Relaxed structures from a DFT study of these cases:
- dichlorobis(cyclopentadienyl)hafnium adsorbed on AlN(0001), with NH2 on three in four of the top Al atoms and NH3 on the rest
- the reaction N-H* + HfCp2Cl2 → N-Hf(C5H5)2Cl* + HCl (HfCp2Cl2 = dichlorobis(cyclopentadienyl)hafnium) on AlN(0001), with NH2 on three in four of the top Al atoms and NH3 on the rest
- the reaction N-H* + HfCp2Cl2 → N-Hf(C5H5)Cl2* + CpH (with that N pulled off the surface, so that the unit has no bond to the surface; HfCp2Cl2 = dichlorobis(cyclopentadienyl)hafnium) on AlN(0001), with NH2 on three in four of the top Al atoms and NH3 on the rest

They can include metastable forms and reference structures, such as a clean host or a free molecule. Learned potentials proposed many of the starting structures, and made any amorphous part.

A slab (Al48H36N60), relaxed in r2SCAN+rVV10 with the first 57 atoms held:
144
Lattice="10.7517 0 0 -5.3759 9.3113 0 0 0 32.5" pbc="T T F"
H 1.787 0.009 6
H -0.886 1.552 6
H 1.786 3.095 6
H 7.163 3.113 6
H 4.49 4.656 6
H 1.787 6.216 6
H 7.163 6.199 6
H -0.885 7.759 6
H 1.787 9.303 6
N 7.169 0.002 7.022
N 4.48 1.552 7.023
N 9.854 1.552 7.022
N 1.793 3.106 7.022
N 7.169 3.103 7.022
N -0.896 4.656 7.023
N 4.478 4.656 7.022
N -3.583 6.209 7.023
N 1.793 6.206 7.022
N -0.897 7.76 7.023
N 4.48 7.759 7.023
N -3.583 9.31 7.023
Al 3.621 0.063 7.587
Al 0.896 1.552 7.617
Al 6.199 1.552 7.587
Al 3.62 3.041 7.587
Al -1.755 3.167 7.587
Al 0.823 4.656 7.587
Al 6.272 4.656 7.617
Al -1.755 6.144 7.587
Al 3.62 6.271 7.587
Al 0.896 7.76 7.617
Al 6.199 7.759 7.587
Al 3.621 9.248 7.587
N 3.584 0 9.482
N 8.96 0 9.482
N 0.896 1.552 9.482
N 6.272 1.552 9.482
N -1.792 3.104 9.482
N 3.584 3.104 9.482
N 0.896 4.656 9.482
N 6.272 4.656 9.482
N -1.792 6.207 9.482
N 3.584 6.207 9.482
N -4.48 7.759 9.482
N 0.896 7.759 9.482
Al 1.792 0 10.07
Al 7.168 0 10.07
Al -0.896 1.552 10.07
Al 4.48 1.552 10.07
Al 1.792 3.104 10.07
Al 7.168 3.104 10.07
Al -0.896 4.656 10.07
Al 4.48 4.656 10.07
Al -3.584 6.207 10.07
Al 1.792 6.207 10.07
Al -0.896 7.759 10.07
Al 4.48 7.759 10.07
N -0.889 1.55 11.946
N 7.167 3.111 11.946
N 1.787 9.307 11.946
N 1.794 0.005 11.951
N 4.478 1.552 11.958
N 1.788 3.103 11.952
N -0.895 4.658 11.958
N 4.483 4.653 11.952
N 1.793 6.212 11.952
N 7.163 6.207 11.951
N -0.893 7.755 11.951
N 4.481 7.758 11.958
Al 8.954 0.004 12.553
Al 0.898 1.552 12.582
Al 6.278 1.555 12.553
Al 3.578 3.107 12.567
Al 8.959 3.097 12.553
Al 0.902 4.66 12.567
Al 6.271 4.657 12.582
Al -1.8 6.211 12.567
Al 3.584 6.2 12.567
Al -4.473 7.765 12.567
Al 0.895 7.758 12.582
Al -1.79 9.303 12.566
N 8.947 0.004 14.428
N 6.282 1.561 14.427
N 8.963 3.091 14.428
N 0.898 1.551 14.461
N 3.572 3.101 14.451
N 0.899 4.668 14.451
N 6.271 4.658 14.461
N -1.811 6.203 14.452
N 3.593 6.2 14.451
N -4.474 7.779 14.453
N 0.895 7.759 14.461
N -1.778 9.297 14.452
Al 4.49 1.551 14.969
Al -0.902 4.648 14.969
Al 4.476 7.769 14.969
Al 1.81 0.018 15.085
Al 7.159 0.007 15.063
Al 9.855 1.542 15.063
Al 1.779 3.109 15.088
Al 7.177 3.109 15.063
Al 4.482 4.642 15.088
Al 1.803 6.217 15.088
Al 7.144 6.214 15.085
Al -0.89 7.736 15.084
N 7.036 0.025 16.924
N 1.953 0.156 16.927
N 9.903 1.428 16.924
N 4.583 1.547 16.899
N 1.629 3.161 16.932
N 7.254 3.207 16.924
N 4.515 4.49 16.932
N -0.955 4.569 16.9
N 1.919 6.324 16.932
N 6.956 6.272 16.927
N -0.844 7.545 16.927
N 4.432 7.854 16.9
H 5.418 0.984 17.173
H -0.022 1.934 17.238
H 4.694 2.521 17.208
H 6.405 3.673 17.24
H -0.168 3.985 17.21
H -1.861 4.126 17.171
H 3.531 7.465 17.208
H 1.683 8.368 17.241
H 4.503 8.859 17.173
H 3.712 1.155 17.268
H -0.859 5.517 17.272
H 5.205 7.296 17.273
H 7.82 0.455 17.401
H 9.139 1.891 17.402
H 7.233 2.314 17.402
H 1.799 4.028 17.419
H 3.683 4.211 17.429
H 2.575 5.743 17.431
H -3.595 7.147 17.391
H -1.702 7.287 17.393
H -2.775 8.853 17.399
H 1.132 0.276 17.505
H 1.979 2.378 17.467
H 5.029 5.183 17.46
H 7.271 5.508 17.51
H 1.061 6.425 17.459
H -0.337 8.2 17.507

A slab (Al48C10ClH45HfN60), relaxed in r2SCAN+rVV10 with the first 57 atoms held:
165
Lattice="10.7517 0 0 -5.3759 9.3113 0 0 0 32.5" pbc="T T F"
H 1.787 0.009 6
H -0.886 1.552 6
H 1.786 3.095 6
H 7.163 3.113 6
H 4.49 4.656 6
H 1.787 6.216 6
H 7.163 6.199 6
H -0.885 7.759 6
H 1.787 9.303 6
N 7.169 0.002 7.022
N 4.48 1.552 7.023
N 9.854 1.552 7.022
N 1.793 3.106 7.022
N 7.169 3.103 7.022
N -0.896 4.656 7.023
N 4.478 4.656 7.022
N -3.583 6.209 7.023
N 1.793 6.206 7.022
N -0.897 7.76 7.023
N 4.48 7.759 7.023
N -3.583 9.31 7.023
Al 3.621 0.063 7.587
Al 0.896 1.552 7.617
Al 6.199 1.552 7.587
Al 3.62 3.041 7.587
Al -1.755 3.167 7.587
Al 0.823 4.656 7.587
Al 6.272 4.656 7.617
Al -1.755 6.144 7.587
Al 3.62 6.271 7.587
Al 0.896 7.76 7.617
Al 6.199 7.759 7.587
Al 3.621 9.248 7.587
N 3.584 0 9.482
N 8.96 0 9.482
N 0.896 1.552 9.482
N 6.272 1.552 9.482
N -1.792 3.104 9.482
N 3.584 3.104 9.482
N 0.896 4.656 9.482
N 6.272 4.656 9.482
N -1.792 6.207 9.482
N 3.584 6.207 9.482
N -4.48 7.759 9.482
N 0.896 7.759 9.482
Al 1.792 0 10.07
Al 7.168 0 10.07
Al -0.896 1.552 10.07
Al 4.48 1.552 10.07
Al 1.792 3.104 10.07
Al 7.168 3.104 10.07
Al -0.896 4.656 10.07
Al 4.48 4.656 10.07
Al -3.584 6.207 10.07
Al 1.792 6.207 10.07
Al -0.896 7.759 10.07
Al 4.48 7.759 10.07
N 1.787 0.005 11.949
N -0.895 4.655 11.945
N -0.894 7.758 11.947
N 1.79 9.307 11.944
N -0.892 1.554 11.956
N 4.48 1.558 11.958
N 1.792 3.103 11.951
N 7.166 3.109 11.951
N 4.483 4.657 11.961
N 1.79 6.205 11.95
N 7.167 6.204 11.953
N 4.481 7.753 11.958
Al 0.901 1.557 12.576
Al 6.281 1.551 12.563
Al -1.794 3.113 12.568
Al 3.579 3.11 12.573
Al 0.889 4.653 12.561
Al 6.275 4.656 12.589
Al -1.79 6.203 12.567
Al 3.577 6.204 12.574
Al -4.474 7.758 12.567
Al 0.897 7.757 12.566
Al -1.794 9.309 12.551
Al 3.58 9.309 12.553
N 3.582 0.007 14.424
N 6.284 1.54 14.442
N -1.791 3.117 14.446
N 0.884 4.649 14.443
N -1.779 6.201 14.441
N 0.899 7.747 14.435
N 3.584 9.301 14.427
N 0.908 1.569 14.459
N 3.571 3.109 14.47
N 6.274 4.658 14.471
N 3.563 6.205 14.47
N -4.472 7.765 14.451
Al 4.494 1.545 14.976
Al 9.851 1.547 15.008
Al -0.891 7.772 15.038
Al 4.479 7.758 15
Al 1.807 0.012 15.065
Al 1.774 3.126 15.073
Al 7.174 3.101 15.094
Al -0.892 4.656 15.081
Al 4.485 4.657 15.085
Al -3.567 6.208 15.079
Al 1.753 6.198 15.058
Al 1.799 9.286 15.08
N 9.903 1.463 16.847
N -0.879 7.884 16.835
N 1.851 0.213 16.913
N 4.493 1.614 16.919
N 7.248 3.084 16.95
N 4.627 4.614 16.921
N 7.12 6.259 16.938
N 4.631 7.793 16.946
N 1.907 9.219 16.9
N 1.818 3.272 17.018
N -0.875 4.735 17.023
N 1.69 6.066 16.967
H 0.926 0.506 17.217
H -0.187 2.144 17.198
H 4.623 2.595 17.211
H 2.775 3.58 17.185
H 5.416 5.191 17.205
H -1.197 5.702 17.17
H 2.658 5.835 17.19
H 5.516 7.304 17.201
H 4.678 8.792 17.206
H 5.241 1.048 17.317
H 3.594 1.239 17.256
H 9.032 1.784 17.251
H 7.196 2.122 17.284
H 1.847 2.303 17.349
H -1.693 4.159 17.275
H -2.896 6.855 17.312
H 1.622 7.024 17.318
H 6.446 3.541 17.37
H 7.289 5.363 17.385
H -1.461 8.482 17.395
H 8.086 0.139 17.461
H -0.28 7.414 17.496
H 3.872 7.378 17.476
H -3.297 8.735 17.505
H 1.164 8.915 17.514
H 3.989 4.735 17.699
Hf 0.749 4.651 18.591
H 0.524 1.425 18.915
H 8.929 2.776 19.007
C 0.309 2.297 19.506
C -0.927 2.985 19.571
Cl 2.981 5.28 19.584
C 0.073 6.768 19.734
C 0.816 8.019 19.682
H 1.897 8.077 19.691
C -0.061 9.073 19.742
H 5.58 0.813 19.753
C -1.321 7.178 19.893
C -1.392 8.548 19.859
H -2.299 9.138 19.926
H -2.171 6.517 19.998
C 1.195 2.891 20.426
C -0.798 3.999 20.54
H 0.463 6.12 20.52
H 2.22 2.604 20.6
H -1.563 4.697 20.835
C 0.508 3.934 21.072
H 0.925 4.584 21.826

A slab (Al48H36N60), relaxed in r2SCAN+rVV10 with the first 57 atoms held:
144
Lattice="10.7517 0 0 -5.3759 9.3113 0 0 0 32.5" pbc="T T F"
H 1.787 0.009 6
H -0.886 1.552 6
H 1.786 3.095 6
H 7.163 3.113 6
H 4.49 4.656 6
H 1.787 6.216 6
H 7.163 6.199 6
H -0.885 7.759 6
H 1.787 9.303 6
N 7.169 0.002 7.022
N 4.48 1.552 7.023
N 9.854 1.552 7.022
N 1.793 3.106 7.022
N 7.169 3.103 7.022
N -0.896 4.656 7.023
N 4.478 4.656 7.022
N -3.583 6.209 7.023
N 1.793 6.206 7.022
N -0.897 7.76 7.023
N 4.48 7.759 7.023
N -3.583 9.31 7.023
Al 3.621 0.063 7.587
Al 0.896 1.552 7.617
Al 6.199 1.552 7.587
Al 3.62 3.04 7.587
Al -1.755 3.167 7.587
Al 0.823 4.656 7.587
Al 6.272 4.656 7.617
Al -1.755 6.144 7.587
Al 3.62 6.271 7.587
Al 0.896 7.76 7.617
Al 6.199 7.759 7.587
Al 3.621 9.248 7.587
N 3.584 0 9.482
N 8.96 0 9.482
N 0.896 1.552 9.482
N 6.272 1.552 9.482
N -1.792 3.104 9.482
N 3.584 3.104 9.482
N 0.896 4.656 9.482
N 6.272 4.656 9.482
N -1.792 6.208 9.482
N 3.584 6.208 9.482
N -4.48 7.759 9.482
N 0.896 7.759 9.482
Al 1.792 0 10.07
Al 7.168 0 10.07
Al -0.896 1.552 10.07
Al 4.48 1.552 10.07
Al 1.792 3.104 10.07
Al 7.168 3.104 10.07
Al -0.896 4.656 10.07
Al 4.48 4.656 10.07
Al -3.584 6.208 10.07
Al 1.792 6.208 10.07
Al -0.896 7.759 10.07
Al 4.48 7.759 10.07
N 1.791 3.1 11.948
N 1.788 6.211 11.945
N -0.894 7.765 11.949
N 1.792 9.306 11.948
N 1.79 -0.001 11.952
N -0.892 1.549 11.954
N 4.48 1.553 11.96
N 7.165 3.109 11.952
N -0.897 4.658 11.958
N 4.485 4.657 11.951
N 7.165 6.206 11.954
N 4.483 7.755 11.951
Al 0.903 1.549 12.567
Al 6.28 1.549 12.561
Al 3.583 3.112 12.56
Al 8.955 3.102 12.55
Al 0.903 4.658 12.557
Al 6.271 4.66 12.586
Al -1.796 6.22 12.563
Al 3.579 6.207 12.568
Al 0.894 7.758 12.578
Al 6.27 7.757 12.583
Al -1.796 9.309 12.568
Al 3.584 9.298 12.559
N 0.898 1.549 14.45
N 6.283 1.548 14.444
N -1.789 3.097 14.44
N 3.579 3.109 14.444
N 0.898 4.647 14.438
N -1.786 6.225 14.443
N 3.563 6.2 14.438
N 0.893 7.76 14.449
N 3.589 9.301 14.437
N 3.578 0.012 14.457
N 6.273 4.656 14.47
N -4.476 7.758 14.465
Al 9.855 1.536 14.97
Al 4.489 1.559 14.971
Al -0.896 4.669 14.959
Al 1.788 3.1 15.058
Al 7.169 3.108 15.079
Al 4.475 4.668 15.073
Al -3.581 6.208 15.098
Al 1.774 6.207 15.08
Al 4.477 7.736 15.087
Al -0.886 7.778 15.096
Al -3.587 9.304 15.083
Al 1.802 9.298 15.07
N 7.28 0.038 16.925
N 9.863 1.411 16.921
N 4.595 1.702 16.916
N 1.648 3.045 16.921
N 7.302 3.122 16.939
N 4.484 4.53 16.941
N -0.948 4.566 16.898
N 1.604 6.123 16.908
N 4.407 7.71 16.932
N -0.842 7.92 16.927
N -3.735 9.252 16.932
N -3.56 6.192 16.95
H -0.17 0.694 17.146
H 4.535 2.732 17.148
H 5.488 1.338 17.246
H -1.821 4.053 17.165
H -0.084 4.09 17.201
H 3.711 7.03 17.218
H 8.959 1.067 17.26
H 1.473 2.114 17.275
H 7.371 2.168 17.294
H 3.629 4.951 17.299
H 5.209 5.131 17.327
H -0.955 5.502 17.294
H -2.754 6.687 17.315
H 5.271 7.35 17.329
H -3.909 8.331 17.319
H 2.695 8.803 17.272
H 1.068 8.951 17.345
H 3.87 1.182 17.392
H -0.646 2.248 17.434
H 6.494 3.516 17.408
H 1.552 5.256 17.42
H 7.237 5.273 17.371
H 2.426 3.407 17.459
H 1.831 6.874 17.542
H -0.202 7.352 17.464
H -1.615 8.241 17.488
H 2.181 0.442 17.62

A slab (Al48C5Cl2H40HfN60), relaxed in r2SCAN+rVV10 with the first 57 atoms held:
156
Lattice="10.7517 0 0 -5.3759 9.3113 0 0 0 32.5" pbc="T T F"
H 1.787 0.009 6
H -0.886 1.552 6
H 1.786 3.095 6
H 7.163 3.113 6
H 4.49 4.656 6
H 1.787 6.216 6
H 7.163 6.199 6
H -0.885 7.759 6
H 1.787 9.303 6
N 7.169 0.002 7.022
N 4.48 1.552 7.023
N 9.854 1.552 7.022
N 1.793 3.106 7.022
N 7.169 3.103 7.022
N -0.896 4.656 7.023
N 4.478 4.656 7.022
N -3.583 6.209 7.023
N 1.793 6.206 7.022
N -0.897 7.76 7.023
N 4.48 7.759 7.023
N -3.583 9.31 7.023
Al 3.621 0.063 7.587
Al 0.896 1.552 7.617
Al 6.199 1.552 7.587
Al 3.62 3.04 7.587
Al -1.755 3.167 7.587
Al 0.823 4.656 7.587
Al 6.272 4.656 7.617
Al -1.755 6.144 7.587
Al 3.62 6.271 7.587
Al 0.896 7.76 7.617
Al 6.199 7.759 7.587
Al 3.621 9.248 7.587
N 3.584 0 9.482
N 8.96 0 9.482
N 0.896 1.552 9.482
N 6.272 1.552 9.482
N -1.792 3.104 9.482
N 3.584 3.104 9.482
N 0.896 4.656 9.482
N 6.272 4.656 9.482
N -1.792 6.208 9.482
N 3.584 6.208 9.482
N -4.48 7.759 9.482
N 0.896 7.759 9.482
Al 1.792 0 10.07
Al 7.168 0 10.07
Al -0.896 1.552 10.07
Al 4.48 1.552 10.07
Al 1.792 3.104 10.07
Al 7.168 3.104 10.07
Al -0.896 4.656 10.07
Al 4.48 4.656 10.07
Al -3.584 6.208 10.07
Al 1.792 6.208 10.07
Al -0.896 7.759 10.07
Al 4.48 7.759 10.07
N 1.791 0 11.948
N 1.787 3.099 11.945
N 7.162 3.111 11.945
N 7.166 6.207 11.949
N 1.792 9.309 11.949
N -0.893 1.549 11.951
N 4.481 1.548 11.957
N -0.894 4.66 11.958
N 4.484 4.659 11.951
N 1.792 6.208 11.951
N -0.891 7.759 11.96
N 4.479 7.761 11.953
Al 3.578 3.108 12.549
Al 8.954 3.102 12.549
Al 0.899 1.547 12.573
Al 6.281 1.555 12.563
Al 0.904 4.653 12.569
Al 6.275 4.661 12.577
Al -1.8 6.21 12.569
Al 3.583 6.212 12.572
Al 0.906 7.759 12.58
Al 6.271 7.758 12.563
Al -1.799 9.308 12.566
Al 3.582 9.309 12.573
N 0.902 1.537 14.449
N 6.282 1.564 14.444
N 3.578 3.102 14.42
N 8.953 3.107 14.42
N -4.479 7.759 14.44
N 3.569 -0.001 14.461
N 8.957 0.001 14.458
N 0.903 4.64 14.456
N 6.277 4.67 14.456
N -1.807 6.207 14.462
N 3.587 6.214 14.453
N 0.913 7.758 14.456
Al -0.895 1.56 15.028
Al 4.481 1.557 14.964
Al -0.9 4.651 14.972
Al 4.48 4.65 15.035
Al -0.883 7.759 15.045
Al 7.168 0.005 15.094
Al 1.805 3.076 15.08
Al 7.178 3.124 15.08
Al 1.798 6.203 15.091
Al 7.142 6.224 15.095
Al 4.493 7.766 15.062
Al -3.61 9.295 15.08
N 7.023 0.016 16.941
N 4.622 1.629 16.893
N -0.763 1.743 16.852
N 1.956 2.905 16.914
N 7.331 3.273 16.912
N 4.587 4.449 16.86
N -0.824 4.562 16.907
N 1.67 6.049 16.938
N -0.95 7.72 16.889
N -3.58 6.372 17.023
N 4.559 7.714 16.955
N -3.575 9.157 17.003
H 4.682 2.664 17.091
H -0.712 3.531 17.1
H 5.494 1.124 17.158
H 0.064 1.319 17.243
H 1.887 5.104 17.242
H -2.619 6.738 17.16
H 4.17 6.803 17.196
H -0.28 7.029 17.224
H -2.641 8.75 17.152
H 1.89 0.818 17.323
H 5.413 4.819 17.305
H -0.024 5.104 17.257
H 3.865 8.371 17.311
H -0.596 8.569 17.31
H 3.821 1.284 17.408
H 8.11 2.819 17.364
H 2.76 3.274 17.399
H -1.681 4.841 17.37
H 3.845 4.807 17.447
H 7.211 5.403 17.359
H 1.486 8.456 17.425
H 9.273 1.366 17.456
H 1.171 2.92 17.548
H 6.54 3.182 17.532
H 7.586 0.589 17.553
H 2.152 6.659 17.586
Hf 6.182 7.78 18.598
H -1.622 6.516 19.143
H -1.672 9.19 19.141
Cl 9.939 0.164 19.464
Cl 4.665 6.006 19.489
C -2.322 7.131 19.683
C -2.353 8.546 19.673
C -3.382 8.967 20.536
C -3.332 6.684 20.555
H 1.705 0.676 20.731
H 7.17 5.657 20.766
C -3.996 7.816 21.073
H 5.898 7.802 21.726
